Relaxed point defects in As2Se2S (C2/m)

Each is one defect in a periodic cell, named by the atoms that it adds and removes. Nearby atoms may have rearranged, and its site needn't be the most stable one. Unless it was free, the lattice is the bulk crystal's, which may come from another functional.

As in place of one S atom (As21S9Se20, charge -1), loosely relaxed in r2SCAN+rVV10:
50
Lattice="-0.9643 0 9.4058 6.8652 -9.181 0.0004 6.8652 9.181 0.0004" pbc="T T T"
S 4.873 -5.48 0.443
S 4.831 -1.841 0.365
S 11.738 -0.004 0.418
S 4.829 1.841 0.363
S 4.87 5.477 0.443
As 2.627 -1.762 1.123
As 2.624 1.758 1.123
As 9.604 -0.002 1.22
As 9.617 -3.697 1.288
As 9.619 3.694 1.287
Se 6.947 -7.342 2.571
Se 6.94 -3.648 2.623
Se 6.948 -0.003 2.599
Se 6.939 3.644 2.618
Se 6.947 7.337 2.571
Se 10.218 -1.812 3.133
Se 3.346 -0.003 3.127
Se 10.219 1.807 3.134
Se 3.314 -3.749 3.237
Se 3.314 3.742 3.232
As 1.066 -0.004 3.901
As 7.916 -5.492 3.97
As 7.93 -1.826 3.961
As 7.927 1.823 3.957
As 7.915 5.486 3.969
As 4.816 -5.497 5.425
As 4.846 -1.844 5.382
As 4.845 1.841 5.384
As 4.811 5.493 5.426
As 11.745 -0.002 5.474
Se 9.42 -3.643 6.306
Se 2.567 -1.831 6.277
Se 9.46 -0.001 6.321
Se 2.565 1.825 6.276
Se 9.425 3.641 6.307
Se 5.843 -3.663 6.746
Se 5.847 -0.001 6.687
Se 5.839 3.66 6.748
Se 5.861 -7.315 6.766
Se 5.858 7.311 6.767
As 3.156 -0.002 8.068
As 3.242 -3.621 8.225
As 10.081 -1.858 8.183
As 10.083 1.855 8.182
As 3.238 3.615 8.226
As 0.84 -0.004 8.94
S 7.937 -5.527 9.023
S 7.953 -1.853 9.017
S 7.955 1.848 9.017
S 7.942 5.52 9.021

As in place of one Se atom (As21S10Se19, charge -1), loosely relaxed in r2SCAN+rVV10:
50
Lattice="-0.9643 0 9.4058 6.8652 -9.181 0.0004 6.8652 9.181 0.0004" pbc="T T T"
S 4.818 -5.508 0.369
S 11.736 0.001 0.393
S 4.814 5.509 0.372
S 4.81 -1.827 0.451
S 4.808 1.83 0.452
As 9.511 -3.698 1.128
As 9.514 3.696 1.123
As 9.611 0.001 1.252
As 2.753 -1.726 1.436
As 2.749 1.725 1.436
Se 6.905 -3.673 2.617
Se 6.94 0 2.603
Se 6.91 3.674 2.61
Se 6.885 -7.337 2.698
Se 6.885 7.336 2.697
Se 3.329 -3.678 3.119
Se 10.207 -1.837 3.102
Se 10.207 1.837 3.103
Se 3.326 3.675 3.119
As 3.387 0.001 3.162
As 7.931 -1.837 3.938
As 7.93 1.838 3.934
As 7.897 -5.498 3.967
As 1.043 -0.001 4.027
As 7.899 5.499 3.966
As 4.92 -5.498 5.438
As 4.829 -1.825 5.409
As 11.77 0 5.447
As 4.828 1.826 5.417
As 4.92 5.497 5.44
Se 9.498 -3.656 6.228
Se 9.499 3.657 6.23
Se 2.551 -1.828 6.257
Se 9.463 0.002 6.251
Se 2.547 1.83 6.257
Se 5.833 -0.001 6.737
Se 5.883 -7.347 6.795
Se 5.866 -3.644 6.754
Se 5.868 3.646 6.758
Se 5.883 7.347 6.795
As 10.082 -1.827 8.142
As 10.084 1.828 8.142
As 3.147 -3.676 8.182
As 3.128 0.001 8.237
As 3.147 3.67 8.185
S 7.904 -5.408 8.93
S 7.903 5.405 8.929
S 7.944 -1.817 8.96
S 7.945 1.817 8.958
S 1.035 -0.001 9.053
